Relaxed structures from a DFT study of interstitial P in ScAl7N8 (Cm)

They can include metastable forms and reference structures, such as a clean host or a free molecule. Learned potentials proposed many of the starting structures, and made any amorphous part.

A periodic cell (Al28N32PSc4, charge -2, net moment 1 μB), relaxed in HSE06:
65
Lattice="-5.0116 6.3218 5.4805 5.0116 6.3218 -5.4805 -5.0257 6.3218 -5.484" pbc="T T T"
N -1.382 12.614 -9.043
Al -0.063 11.092 -8.282
N -0.666 9.452 -7.467
Al -2.42 12.613 -7.479
Al -2.545 9.425 -7.343
Al 2.51 9.45 -7.33
Al -2.545 15.802 -7.343
N -0.418 12.613 -7.105
N -2.945 12.613 -5.572
Sc -0.011 9.421 -5.525
N -3.053 9.499 -5.543
N 2.056 9.502 -5.484
N -3.054 15.728 -5.543
Sc 4.798 6.292 -5.412
Al -2.676 7.907 -4.558
N -5.424 8.2 -4.625
N -5.622 11.026 -4.566
Al -2.466 11.045 -4.649
N -5.622 14.202 -4.566
Al -2.466 14.182 -4.649
N -5.425 17.027 -4.624
N -0.799 7.837 -4.537
N -0.593 11.085 -4.506
Al 2.734 8.028 -4.373
N -3.117 10.997 -2.858
N -3.117 14.229 -2.859
Al -0.07 4.724 -2.824
Al -5.076 7.811 -2.802
Al -0.07 7.859 -2.824
Al -5.037 11.022 -2.804
Al 0.003 11.014 -2.754
Al -5.037 14.204 -2.803
N 1.801 4.61 -2.69
N -3.159 4.696 -2.726
N -3.159 7.887 -2.727
N 1.8 7.973 -2.69
Al -2.446 12.614 -2.149
N -0.707 6.292 -2.014
N -5.678 9.453 -1.987
N -0.589 12.614 -2.007
N -0.606 3.152 -1.895
Al -2.605 6.291 -1.862
N -0.606 9.432 -1.895
Al -7.605 12.614 -1.889
N -5.707 12.613 -1.927
Al -2.501 9.455 -1.85
Al 0.057 3.276 -0.111
Sc 0.022 6.292 -0.119
Al 0.057 9.308 -0.11
N -3.038 6.292 0.027
N -2.956 9.404 -0.004
Sc -5.023 9.484 -0.045
N -8.059 12.613 -0.039
Al -5.498 12.614 -0.023
P -3.173 12.614 -0.049
Al -4.958 6.292 0.123
Al -2.47 4.727 0.909
Al -2.47 7.857 0.909
Al -7.688 10.998 0.923
N -5.811 11.069 0.943
N -5.605 7.82 0.974
Al -2.278 10.878 1.108
N -3.115 4.717 2.713
Al -5.008 7.891 2.726
N -3.115 7.866 2.713

A periodic cell (Al28N32PSc4, charge +5), relaxed in DD-RSH-CAM:
65
Lattice="-5.0116 6.3218 5.4805 5.0116 6.3218 -5.4805 -5.0257 6.3218 -5.484" pbc="T T T"
Al 0.083 11.002 -8.159
N -0.602 9.478 -7.373
Al -2.473 9.468 -7.282
P -2.358 12.637 -7.262
N -0.677 12.652 -7.294
Al 2.542 9.383 -7.235
N -2.851 12.64 -5.685
Sc -4.902 6.337 -5.493
N -2.746 6.327 -5.487
Sc 0.035 9.434 -5.429
N 2.089 9.435 -5.419
Al -4.922 9.497 -5.413
N -2.973 9.486 -5.442
Sc -4.98 12.639 -5.443
Al -4.916 15.785 -5.419
N -2.978 15.792 -5.448
N 2.193 6.307 -5.311
Al 2.783 7.958 -4.57
N -5.432 7.993 -4.457
N -5.574 10.976 -4.505
Al -2.404 11.054 -4.521
N -0.557 11.131 -4.489
Al -2.404 14.231 -4.522
N -5.567 14.308 -4.506
N -5.379 17.302 -4.459
N -0.473 7.7 -4.377
Al -2.51 7.951 -4.429
Al 0.946 6.255 -3.919
N 2.036 5.004 -2.679
N 1.989 7.642 -2.662
Al -4.951 7.976 -2.686
Al -4.978 11.048 -2.741
N -3.068 11.081 -2.726
Al 0.032 11.097 -2.724
Al -4.981 14.239 -2.743
N -3.074 14.19 -2.726
N -2.995 4.718 -2.633
Al -0.371 4.658 -2.556
N -3.051 7.928 -2.638
Al -0.127 7.988 -2.553
Al -7.534 12.651 -2.013
N -0.602 6.336 -1.895
N -5.619 9.498 -1.883
N -5.63 12.645 -1.92
N -0.583 12.644 -1.895
Al -2.509 6.349 -1.758
Al -7.475 9.524 -1.792
Al -2.438 9.548 -1.773
N -0.513 9.547 -1.755
Al -2.484 12.634 -1.792
N -0.543 3.08 -1.74
Al -5.847 12.649 -0.124
N -3.037 6.325 0.047
Sc -4.946 9.527 0.048
Al -4.963 6.326 0.116
N -2.887 9.528 0.054
Al -2.436 4.711 0.941
Al -2.428 7.932 0.944
Al -2.178 10.996 0.91
N -5.568 7.842 0.991
Al -7.556 11.016 1.021
N -5.506 11.248 1.09
N -3.083 4.703 2.74
N -3.085 7.954 2.74
Al -4.983 7.873 2.755

A periodic cell (Al28N32PSc4, charge +4, net moment 1 μB), relaxed in DD-RSH-CAM:
65
Lattice="-5.0116 6.3218 5.4805 5.0116 6.3218 -5.4805 -5.0257 6.3218 -5.484" pbc="T T T"
Al 0.221 11.207 -8.148
N -0.663 9.483 -7.656
Al -2.831 9.481 -7.268
Al -2.467 12.671 -7.315
N -0.536 12.652 -7.325
Al -4.683 15.803 -5.69
Sc -0.078 9.482 -5.554
Al -0.012 6.381 -5.487
N 1.947 6.355 -5.502
N 1.999 9.481 -5.516
Al -0.011 12.583 -5.485
N -2.985 12.666 -5.48
N -2.834 15.803 -5.51
Al -5.021 9.481 -5.423
N -3.058 9.481 -5.445
Al 2.533 7.928 -4.565
N -0.61 7.849 -4.535
Al -2.495 7.882 -4.537
N -5.613 7.954 -4.533
N -5.613 11.008 -4.533
Al -2.495 11.081 -4.537
N -0.61 11.113 -4.535
Al -2.378 14.166 -4.545
N -5.524 14.503 -4.434
N -5.513 17.104 -4.433
P -6.194 15.807 -3.747
Al -4.97 7.933 -2.778
Al 0.04 7.888 -2.785
N 1.938 7.888 -2.759
Al -4.97 11.029 -2.778
Al 0.04 11.075 -2.785
N -2.971 4.744 -2.73
Al -0.035 4.792 -2.676
N 1.888 4.774 -2.697
N -3.072 7.917 -2.728
N -3.072 11.045 -2.728
Al -4.795 14.079 -2.669
N -2.976 14.218 -2.731
Al -7.468 9.481 -1.967
N -5.621 9.481 -2.025
N -0.605 6.369 -1.902
N -0.606 12.594 -1.902
Al -2.387 3.159 -1.805
N -0.486 3.159 -1.808
Al -2.467 6.37 -1.84
Al -2.436 9.481 -1.839
N -0.498 9.481 -1.842
Al -7.48 12.613 -1.835
N -5.549 12.632 -1.845
Al -2.468 12.593 -1.84
Sc -5.187 9.478 -0.08
N -3.063 6.286 -0.021
Sc -0.045 6.374 0.021
N -3.046 9.481 0.001
N -7.995 12.618 0.001
Sc -0.044 12.589 0.021
Al -2.478 4.711 0.916
Al -2.984 7.85 0.923
Al -7.388 11.117 0.935
Al -3.003 11.113 0.924
N -5.476 7.776 0.985
N -5.469 11.185 0.984
N -3.074 4.752 2.721
Al -5.045 7.848 2.801
N -3.123 7.866 2.783

A periodic cell (Al28N32PSc4, charge +3), relaxed in DD-RSH-CAM:
65
Lattice="-5.0116 6.3218 5.4805 5.0116 6.3218 -5.4805 -5.0257 6.3218 -5.484" pbc="T T T"
Al 0.232 11.201 -8.139
N -0.598 9.483 -7.623
Al -2.801 9.482 -7.318
Al -2.476 12.671 -7.313
N -0.532 12.657 -7.321
Al -4.689 15.803 -5.674
Al 0.005 6.354 -5.473
N -3.047 9.481 -5.472
Sc -0.069 9.481 -5.548
N 2.007 9.48 -5.504
Al 0.006 12.608 -5.471
N -2.989 12.667 -5.482
N -2.836 15.802 -5.515
Al -5.011 9.481 -5.437
Al -2.491 7.88 -4.557
Al 2.533 7.916 -4.563
Al -2.491 11.082 -4.557
N -0.603 7.839 -4.538
N -5.613 7.955 -4.54
N -5.613 11.007 -4.54
N -0.602 11.123 -4.539
Al -2.394 14.166 -4.538
N -5.472 14.501 -4.426
N -5.459 17.106 -4.426
P -6.208 15.808 -3.718
Al -4.973 7.934 -2.784
N -3.076 7.912 -2.756
Al 0.034 7.89 -2.782
N 1.933 7.891 -2.76
Al -4.973 11.028 -2.784
N -3.076 11.05 -2.756
Al 0.034 11.073 -2.783
N -2.963 4.752 -2.711
Al -0.045 4.801 -2.68
N 1.849 4.808 -2.678
Al -4.784 14.085 -2.659
N -2.967 14.211 -2.712
Al -7.477 9.481 -1.97
N -5.637 9.481 -2.042
N -0.616 6.381 -1.897
Al -2.466 9.481 -1.859
N -0.616 12.582 -1.898
Al -2.387 3.159 -1.798
N -0.497 3.159 -1.81
Al -2.471 6.385 -1.831
N -0.508 9.482 -1.842
Al -7.488 12.614 -1.833
N -5.544 12.627 -1.841
Al -2.472 12.578 -1.832
Sc -5.217 9.48 -0.083
N -3.141 9.48 -0.102
N -3.049 6.322 -0.001
Sc -0.047 6.384 0.024
N -8 12.617 -0.002
N -3.049 12.638 -0.001
Sc -0.046 12.579 0.024
Al -2.478 4.723 0.917
Al -2.911 7.927 0.935
Al -2.922 11.033 0.937
Al -7.405 11.117 0.942
N -5.515 7.779 0.993
N -5.513 11.183 0.993
N -3.079 4.75 2.721
Al -5.054 7.839 2.799
N -3.159 7.834 2.8

A periodic cell (Al28N32PSc4, charge +2, net moment 1 μB), relaxed in DD-RSH-CAM:
65
Lattice="-5.0116 6.3218 5.4805 5.0116 6.3218 -5.4805 -5.0257 6.3218 -5.484" pbc="T T T"
Al 0.275 11.162 -7.938
N -0.715 9.413 -7.64
Al -2.779 9.473 -7.31
Al -2.489 12.681 -7.321
N -0.571 12.727 -7.349
Al -4.654 15.801 -5.657
Sc -0.023 9.574 -5.586
Al -0.002 6.375 -5.482
N -3.064 9.484 -5.468
N 2.061 9.462 -5.484
Al 0.023 12.54 -5.512
N -3.012 12.666 -5.483
N -2.795 15.788 -5.526
Al -5.017 9.479 -5.446
Sc -5.054 18.882 -5.419
Al -2.47 7.892 -4.57
N -0.594 7.859 -4.562
Al 2.543 7.901 -4.56
N -5.604 7.955 -4.549
N -5.602 11.013 -4.547
Al -2.507 11.083 -4.549
N -0.64 11.131 -4.479
Al -2.388 14.142 -4.53
N -5.496 14.513 -4.448
N -5.311 17.095 -4.377
P -6.2 15.868 -3.749
Al -4.974 7.941 -2.798
N -3.068 7.919 -2.767
Al 0.027 7.908 -2.805
N 1.918 7.898 -2.767
Al -4.973 11.037 -2.788
Al 0.019 11.08 -2.759
N -2.896 4.758 -2.732
Al -0.066 4.797 -2.669
N 1.825 4.802 -2.658
N -3.083 11.055 -2.743
Al -4.83 14.092 -2.674
N -2.997 14.214 -2.706
N -5.642 9.494 -2.068
Al -7.477 9.481 -1.991
N -0.607 6.396 -1.911
Al -2.47 9.483 -1.853
N -5.553 12.621 -1.852
N -0.618 12.589 -1.862
N -0.5 3.147 -1.817
Al -2.388 3.166 -1.792
Al -2.458 6.388 -1.844
N -0.505 9.485 -1.819
Al -7.49 12.619 -1.846
Al -2.477 12.583 -1.815
Sc -5.259 9.437 -0.102
N -3.191 9.462 -0.125
N -3.011 6.33 -0.005
Sc -0.066 6.399 0.017
N -7.976 12.62 -0.014
N -3.054 12.622 0.012
Al -2.466 4.723 0.909
Al -2.901 7.933 0.921
Al -3.048 10.999 0.949
Al -7.39 11.118 0.936
N -5.515 7.737 0.99
N -5.465 11.168 0.975
N -3.086 4.754 2.715
Al -5.052 7.827 2.794
N -3.162 7.84 2.783

A periodic cell (Al28N32PSc4, charge +1), relaxed in DD-RSH-CAM:
65
Lattice="-5.0116 6.3218 5.4805 5.0116 6.3218 -5.4805 -5.0257 6.3218 -5.484" pbc="T T T"
Al 0.097 11.007 -8.208
N -0.603 9.472 -7.458
Al -2.511 9.587 -7.328
Al -2.537 15.803 -7.345
N -0.345 12.65 -7.097
P -1.938 12.112 -6.648
Al -0.026 6.338 -5.482
Sc 4.958 6.339 -5.455
Sc -0.033 9.534 -5.512
N 2.039 9.552 -5.517
Sc -4.948 12.642 -5.462
N -3.059 15.78 -5.483
N 1.963 6.333 -5.436
Al -4.991 9.486 -5.424
N -3.071 9.487 -5.443
Al -4.99 15.798 -5.443
N -2.825 12.663 -5.247
N -0.67 7.848 -4.576
Al -2.529 7.879 -4.591
Al 2.54 8.009 -4.621
N -5.57 10.991 -4.492
N -5.553 14.294 -4.509
Al -2.399 14.282 -4.457
N -5.604 17.296 -4.461
N -5.627 8.002 -4.445
Al -2.4 11.015 -4.441
N -0.496 11.168 -4.41
N 1.634 4.5 -3.064
Al -0.199 4.574 -2.856
N 1.736 8.099 -2.942
Al -0.136 8.092 -2.839
N -3.007 4.749 -2.745
Al -4.978 7.936 -2.695
N -3.041 7.89 -2.736
Al -5 11.036 -2.719
N -3.093 11.034 -2.679
Al 0.074 11.12 -2.668
Al -4.98 14.233 -2.738
N -3.08 14.25 -2.699
Al 1.586 6.312 -2.618
N -0.373 6.331 -2.034
Al -2.447 6.329 -1.85
N -5.659 9.465 -1.919
N -0.634 12.665 -1.902
N -0.583 3.117 -1.772
Al -2.465 3.151 -1.811
Al -2.451 9.481 -1.832
N -0.561 9.549 -1.791
N -5.537 12.645 -1.837
Al -2.516 12.649 -1.844
Al -7.451 12.671 -1.828
N -2.918 9.414 -0.062
N -2.87 6.334 0.032
Sc -4.979 9.497 -0.002
N -8.046 12.654 -0.034
Al -4.767 6.351 0.215
Al -2.456 10.968 0.829
Al -7.548 11.089 0.86
N -5.717 11.161 0.882
Al -2.416 4.726 0.969
N -5.523 7.854 1.036
Al -2.397 7.937 0.978
N -3.04 4.783 2.774
Al -4.938 7.894 2.8
N -3.037 7.908 2.776

A periodic cell (Al28N32PSc4, net moment 1 μB), relaxed in DD-RSH-CAM:
65
Lattice="-5.0116 6.3218 5.4805 5.0116 6.3218 -5.4805 -5.0257 6.3218 -5.484" pbc="T T T"
Al 0.069 11.009 -8.119
N -0.626 9.433 -7.378
Al -2.444 12.637 -7.355
Al -2.516 9.428 -7.308
N -0.536 12.637 -7.322
Sc 4.873 6.315 -5.462
Sc 0.047 9.35 -5.458
N 2.136 9.421 -5.454
Al -4.965 9.527 -5.48
N -3.065 9.482 -5.521
Sc -4.978 12.637 -5.481
N -2.909 12.637 -5.522
Al -4.965 15.748 -5.48
N -3.064 15.793 -5.521
Al -0.783 6.316 -5.394
N 2.766 6.316 -4.902
Al -2.42 11.023 -4.671
Al -2.42 14.251 -4.671
N -0.543 11.101 -4.568
Al -2.662 7.967 -4.46
N -5.618 10.988 -4.526
N -5.618 14.286 -4.526
N -0.808 7.875 -4.391
N -5.369 8.079 -4.425
N -5.37 17.195 -4.425
Al 2.793 8.059 -4.337
N -3.066 10.977 -2.908
N -3.066 14.297 -2.909
Al 0.031 11.05 -2.788
Al -5.006 11.051 -2.77
Al -5.006 14.224 -2.77
Al 0.005 4.744 -2.728
N 1.935 4.689 -2.676
Al 0.005 7.888 -2.728
N 1.935 7.942 -2.676
N -3.081 4.709 -2.613
Al -4.942 7.943 -2.638
N -3.082 7.921 -2.612
Al -2.431 12.637 -2.307
N -0.594 12.637 -2.015
N -0.592 6.315 -1.912
N -5.638 9.52 -1.897
Al -7.569 12.637 -1.931
N -5.699 12.637 -1.925
Al -2.411 3.116 -1.825
N -0.519 3.132 -1.824
Al -2.478 6.315 -1.811
Al -7.527 9.525 -1.827
Al -2.412 9.515 -1.825
N -0.519 9.499 -1.823
P -3.564 12.639 -0.404
Al -4.979 6.315 0.002
N -3.037 6.315 0.015
N -2.877 9.532 0.027
Sc -4.965 9.602 0.022
N -7.905 12.637 -0.005
Al -2.46 4.731 0.914
N -5.554 7.851 0.912
Al -2.46 7.9 0.914
Al -7.672 10.986 1.02
Al -2.219 10.894 1.143
N -5.817 11.078 1.089
N -3.1 4.732 2.709
Al -4.98 7.903 2.692
N -3.099 7.899 2.709

A periodic cell (Al28N32PSc4, charge -1), relaxed in DD-RSH-CAM:
65
Lattice="-5.0116 6.3218 5.4805 5.0116 6.3218 -5.4805 -5.0257 6.3218 -5.484" pbc="T T T"
Al 0.072 10.997 -8.136
N -0.606 9.426 -7.354
Al -2.505 9.414 -7.263
Al -2.42 12.627 -7.324
N -0.532 12.609 -7.313
Sc 0.149 9.27 -5.453
N -3.17 9.473 -5.519
N 2.236 9.611 -5.505
Sc -4.929 12.625 -5.484
N -2.87 12.625 -5.493
Al -4.944 15.741 -5.453
N -3.032 15.806 -5.479
Al -0.513 6.484 -5.349
N 1.114 7.282 -5.203
Al -2.4 10.967 -4.659
N -0.515 11.065 -4.585
Al -2.397 14.246 -4.626
Al -2.752 7.946 -4.476
N -5.576 8 -4.468
N -5.562 11.014 -4.475
N -5.545 14.252 -4.481
Al 2.57 8.101 -4.44
N -5.456 17.191 -4.426
N -0.983 7.997 -4.316
N -3.015 10.953 -2.893
Al 0.008 7.878 -2.754
Al 0.09 11.015 -2.818
N -3.029 14.237 -2.826
N -3.068 4.716 -2.682
N 1.955 4.684 -2.661
Al 0.023 4.764 -2.743
Al -5.028 7.916 -2.671
Al -4.948 11.066 -2.718
Al -4.962 14.189 -2.705
N -3.175 7.891 -2.627
N 1.967 7.927 -2.642
Al -2.308 12.591 -2.28
N -0.462 12.625 -2.1
N -0.505 3.14 -1.874
N -0.596 6.317 -1.91
N -5.61 9.514 -1.892
Al -7.537 12.625 -1.857
Al -2.391 3.146 -1.847
Al -2.496 6.314 -1.826
Al -2.392 9.447 -1.844
Al -7.489 9.511 -1.806
N -0.486 9.485 -1.803
N -5.646 12.63 -1.833
P -2.972 12.321 -0.202
Al -0.049 3.187 0.006
Al -4.965 6.3 0.011
N -3.017 6.306 0.016
N -2.827 9.346 0.012
Sc -4.892 9.628 0.003
N -8.038 12.641 -0.008
Sc -0.193 12.6 -0.036
Al -2.401 4.784 0.939
Al -2.398 7.822 0.932
N -5.53 7.873 0.897
Al -7.583 11.062 0.971
N -5.722 11.181 1.033
Al -2.27 10.72 1.147
N -3.042 4.721 2.728
Al -4.916 7.909 2.662
N -3.036 7.888 2.721

A periodic cell (Al28N32PSc4, charge -2, net moment 1 μB), relaxed in DD-RSH-CAM:
65
Lattice="-5.0116 6.3218 5.4805 5.0116 6.3218 -5.4805 -5.0257 6.3218 -5.484" pbc="T T T"
Al 0.082 10.987 -8.12
Al -2.496 9.422 -7.274
N -0.597 9.414 -7.342
Al -2.406 12.62 -7.337
N -0.52 12.605 -7.306
N -3.174 9.507 -5.54
N 2.252 9.575 -5.502
Sc -4.922 12.628 -5.505
N -2.864 12.621 -5.5
Al -4.94 15.739 -5.466
N -3.032 15.796 -5.482
Sc 0.143 9.243 -5.437
Al -0.592 6.486 -5.34
N 1.027 7.258 -5.05
Al -2.393 10.97 -4.653
N -0.507 11.059 -4.59
Al -2.394 14.238 -4.629
Al -2.846 7.948 -4.482
N -5.565 11.033 -4.48
N -5.548 14.243 -4.496
N -5.468 8.051 -4.434
Al 2.634 8.062 -4.446
N -5.423 17.155 -4.39
N -1.07 8.026 -4.328
N -3.023 10.966 -2.881
Al 0.035 4.761 -2.766
Al 0.045 7.847 -2.84
Al 0.086 11.016 -2.816
N -3.038 14.239 -2.837
N -3.058 4.714 -2.665
N 1.967 4.679 -2.688
Al -4.952 11.076 -2.717
Al -4.969 14.188 -2.718
Al -5.012 7.93 -2.646
N -3.167 7.899 -2.591
N 2.015 7.925 -2.631
Al -2.314 12.592 -2.237
N -0.461 12.639 -2.14
N -0.5 3.142 -1.883
N -0.578 6.314 -1.935
N -5.612 9.532 -1.883
Al -7.558 12.624 -1.854
Al -2.385 3.135 -1.847
Al -2.48 6.32 -1.831
Al -7.487 9.51 -1.806
Al -2.368 9.463 -1.834
N -0.46 9.464 -1.825
N -5.657 12.64 -1.838
P -2.912 12.418 -0.138
Al -0.037 3.205 0.003
Al -4.958 6.294 0.012
N -3.009 6.294 0.015
N -2.839 9.341 0.01
Sc -4.898 9.635 0.006
N -8.038 12.632 -0.017
Sc -0.338 12.582 -0.046
Al -2.401 4.766 0.935
Al -2.399 7.82 0.927
N -5.527 7.872 0.886
Al -7.619 11.061 0.969
N -5.753 11.168 1.03
Al -2.246 10.728 1.095
N -3.043 4.717 2.722
Al -4.912 7.914 2.653
N -3.032 7.892 2.714

A periodic cell (Al28N32PSc4, charge -3), relaxed in DD-RSH-CAM:
65
Lattice="-5.0116 6.3218 5.4805 5.0116 6.3218 -5.4805 -5.0257 6.3218 -5.484" pbc="T T T"
N -1.295 12.617 -9.08
Al -0.097 11.186 -8.278
N -0.667 9.468 -7.472
Al -2.313 12.614 -7.483
Al -2.539 9.446 -7.356
Al -2.539 15.783 -7.356
Al 2.505 9.465 -7.329
N -0.395 12.613 -6.964
N -3.054 9.509 -5.555
N -2.943 12.615 -5.557
N -3.055 15.721 -5.555
Sc -0.004 9.423 -5.529
N 2.062 9.496 -5.482
Sc 4.801 6.294 -5.407
Al -2.457 11.047 -4.653
Al -2.457 14.184 -4.652
Al -2.693 7.918 -4.553
N -5.413 8.206 -4.644
N -5.613 11.026 -4.567
N -5.614 14.205 -4.568
N -5.414 17.026 -4.643
N -0.818 7.844 -4.536
N -0.591 11.067 -4.473
Al 2.758 7.927 -4.383
N -3.116 10.987 -2.87
N -3.116 14.242 -2.87
Al -0.059 4.742 -2.835
Al -5.107 7.722 -2.799
Al -0.059 7.844 -2.835
Al -5.039 11.01 -2.806
Al -5.04 14.219 -2.806
N 1.818 4.639 -2.699
N -3.174 4.711 -2.724
N -3.173 7.875 -2.724
N 1.818 7.947 -2.698
Al -0.006 11.001 -2.736
Al -2.457 12.615 -2.165
N -0.715 6.293 -2.013
N -5.678 9.438 -1.992
N -5.746 12.615 -1.967
N -0.597 12.615 -2.013
N -0.606 3.177 -1.895
N -0.606 9.41 -1.894
Al -7.621 12.615 -1.911
Al -2.62 6.293 -1.843
Al -2.506 9.443 -1.848
Al 0.054 3.281 -0.11
Sc 0.029 6.293 -0.122
Al 0.054 9.307 -0.109
P -3.279 12.614 -0.117
N -2.95 9.413 -0.001
Sc -5.016 9.485 -0.049
N -8.027 12.615 -0.048
Al -5.581 12.615 -0.045
N -3.006 6.293 0.069
Al -4.928 6.293 0.207
Al -2.457 4.708 0.917
Al -2.457 7.878 0.918
Al -7.704 10.989 0.927
N -5.829 11.064 0.944
N -5.603 7.841 1.006
Al -2.255 10.98 1.097
N -3.127 4.704 2.718
Al -5.018 7.907 2.745
N -3.128 7.881 2.718

A periodic cell (Al28N32PSc4, charge -2, net moment 1 μB), relaxed in DD-RSH-CAM:
65
Lattice="-5.0116 6.3218 5.4805 5.0116 6.3218 -5.4805 -5.0257 6.3218 -5.484" pbc="T T T"
N -1.384 12.615 -9.036
Al -0.061 11.088 -8.281
N -0.669 9.451 -7.466
Al -2.417 12.613 -7.481
Al -2.548 9.423 -7.342
Al 2.515 9.45 -7.33
Al -2.549 15.804 -7.342
N -0.416 12.612 -7.109
N -2.945 12.614 -5.573
Sc -0.011 9.421 -5.524
N -3.055 9.497 -5.542
N 2.057 9.506 -5.485
N -3.055 15.73 -5.542
Sc 4.795 6.292 -5.41
Al -2.466 11.045 -4.651
Al -2.466 14.182 -4.651
Al -2.67 7.907 -4.557
N -5.428 8.2 -4.621
N -5.623 11.023 -4.566
N -5.623 14.204 -4.566
N -5.428 17.028 -4.62
N -0.798 7.835 -4.535
N -0.595 11.087 -4.508
Al 2.734 8.032 -4.371
N -3.117 10.997 -2.862
N -3.117 14.229 -2.862
Al -0.068 4.724 -2.822
Al -5.073 7.815 -2.802
Al -0.068 7.859 -2.822
Al -5.039 11.021 -2.805
Al 0.002 11.017 -2.758
Al -5.039 14.206 -2.805
N 1.802 4.608 -2.691
N -3.157 4.696 -2.728
N -3.157 7.886 -2.728
N 1.802 7.976 -2.69
Al -2.447 12.613 -2.155
N -0.705 6.292 -2.013
N -5.681 9.454 -1.986
N -0.592 12.614 -2.008
N -0.604 3.15 -1.894
Al -2.602 6.291 -1.863
N -0.604 9.433 -1.894
Al -2.497 9.455 -1.85
Al -7.604 12.613 -1.89
N -5.711 12.613 -1.926
Al 0.055 3.271 -0.105
Sc 0.022 6.292 -0.116
Al 0.055 9.313 -0.104
P -3.171 12.614 -0.051
N -3.038 6.292 0.027
N -2.955 9.4 -0.004
Sc -5.022 9.484 -0.044
N -8.058 12.613 -0.038
Al -5.5 12.614 -0.022
Al -4.959 6.292 0.117
Al -2.47 4.728 0.908
Al -2.47 7.856 0.908
Al -7.682 10.998 0.924
N -5.809 11.071 0.945
N -5.606 7.818 0.972
Al -2.278 10.874 1.109
N -3.118 4.718 2.713
Al -5.009 7.888 2.723
N -3.118 7.865 2.713

A periodic cell (Al28N32PSc4, charge +4, atomic moments summing to 0.7 μB), relaxed in r2SCAN:
65
Lattice="-5.0116 6.3218 5.4805 5.0116 6.3218 -5.4805 -5.0257 6.3218 -5.484" pbc="T T T"
Al 0.036 11.052 -8.263
N -0.611 9.527 -7.39
Al -2.474 9.527 -7.323
Al -2.444 12.642 -7.326
N -0.509 12.642 -7.326
N -3.065 9.441 -5.506
Sc -0.053 9.535 -5.46
N 2.039 9.502 -5.479
N -3.051 12.642 -5.493
N -3.066 15.843 -5.506
Al 0.005 6.32 -5.425
N 1.962 6.32 -5.437
Al -2.486 7.871 -4.565
Al -2.979 11.011 -4.561
Al -2.998 14.273 -4.561
N -0.595 7.842 -4.53
Al 2.523 7.919 -4.534
N -5.628 7.955 -4.531
N -5.482 10.932 -4.495
N -5.476 14.351 -4.495
N -5.628 17.33 -4.531
N -0.52 11.338 -4.434
P -1.21 12.647 -3.745
N -3.08 4.727 -2.76
Al 0.051 4.766 -2.775
Al -4.976 7.91 -2.782
N -3.08 7.913 -2.76
Al 0.051 7.874 -2.774
N 1.947 4.754 -2.726
N 1.947 7.886 -2.726
Al 0.215 10.923 -2.67
Al -5.047 11.014 -2.68
N -3.128 11.025 -2.696
Al -5.049 14.269 -2.677
N -3.129 14.259 -2.695
N -0.664 12.643 -2.169
Al -2.453 6.32 -1.962
N -0.604 6.32 -2.03
N -5.623 9.436 -1.91
Al -2.461 3.189 -1.832
N -0.532 3.172 -1.842
Al -7.487 9.436 -1.843
Al -2.462 9.451 -1.832
N -0.533 9.469 -1.843
Al -7.407 12.641 -1.809
N -5.503 12.641 -1.809
Al -2.805 12.642 -1.782
Al -4.687 6.32 -0.201
Sc -0.165 6.317 -0.079
Sc -0.071 12.642 -0.074
Al 0.004 3.098 -0.007
N -2.83 6.32 -0.026
Sc -5.064 9.428 0.02
N -2.971 9.459 0.002
Al 0.002 9.544 -0.009
N -8.026 12.642 -0.036
Al -2.37 4.685 0.936
Al -2.368 7.954 0.936
Al -2.488 11.043 0.946
Al -7.497 11.091 0.915
N -5.52 7.625 1.047
N -5.606 11.12 0.95
N -2.971 4.74 2.749
N -2.967 7.901 2.749
Al -4.792 8.041 2.812

A periodic cell (Al28N32PSc4, charge +2, atomic moments summing to 0.5 μB), relaxed in r2SCAN:
65
Lattice="-5.0116 6.3218 5.4805 5.0116 6.3218 -5.4805 -5.0257 6.3218 -5.484" pbc="T T T"
Al 0.016 11.048 -8.239
N -0.626 9.535 -7.353
Al -2.485 9.539 -7.299
Al -2.475 12.643 -7.34
N -0.516 12.64 -7.304
N -3.187 12.666 -5.611
N -2.954 6.34 -5.486
N 1.955 6.321 -5.461
Al -5.014 9.43 -5.487
N -3.055 9.5 -5.472
N 2.058 9.505 -5.493
N -3.016 15.803 -5.49
Al -4.989 15.908 -5.519
Al 0.006 6.325 -5.448
Sc -0.04 9.563 -5.419
Al -2.477 7.903 -4.56
Al 2.549 7.914 -4.567
N -5.613 7.954 -4.557
Al -2.896 14.197 -4.56
N -0.587 7.843 -4.546
N -5.471 10.955 -4.505
Al -3.044 11.127 -4.532
N -5.521 14.396 -4.491
N -5.658 17.312 -4.48
N -0.303 11.347 -4.374
P -1.205 12.576 -3.748
N -3.092 4.728 -2.766
Al 0.049 4.763 -2.784
Al -4.99 7.895 -2.803
N -3.099 7.907 -2.767
Al 0.049 7.868 -2.795
N 1.951 7.887 -2.764
N 1.938 4.748 -2.742
Al -5.081 11.012 -2.671
N -3.19 11.002 -2.655
Al -5.055 14.296 -2.688
N -3.167 14.288 -2.695
Al 0.273 10.97 -2.46
N -0.717 12.708 -2.153
N -0.623 6.312 -2.072
Al -2.46 6.323 -1.984
N -5.626 9.411 -1.919
N -0.566 9.401 -1.866
Al -2.472 3.186 -1.842
N -0.537 3.185 -1.849
Al -7.477 9.42 -1.847
Al -2.482 9.446 -1.837
Al -7.41 12.639 -1.796
N -5.518 12.658 -1.82
Al -2.762 12.654 -1.823
Al -4.657 6.324 -0.172
Sc -0.233 6.369 -0.101
Sc -0.018 12.557 -0.102
N -2.792 6.338 -0.041
Sc -5.088 9.405 0.016
N -3 9.462 -0.002
Al -2.37 4.689 0.936
Al -2.5 11.043 0.931
Al -7.484 11.082 0.91
N -5.595 11.119 0.937
N -5.503 7.614 1.033
Al -2.382 7.982 0.951
N -2.894 4.728 2.749
N -2.994 7.907 2.773
Al -4.832 8.029 2.807
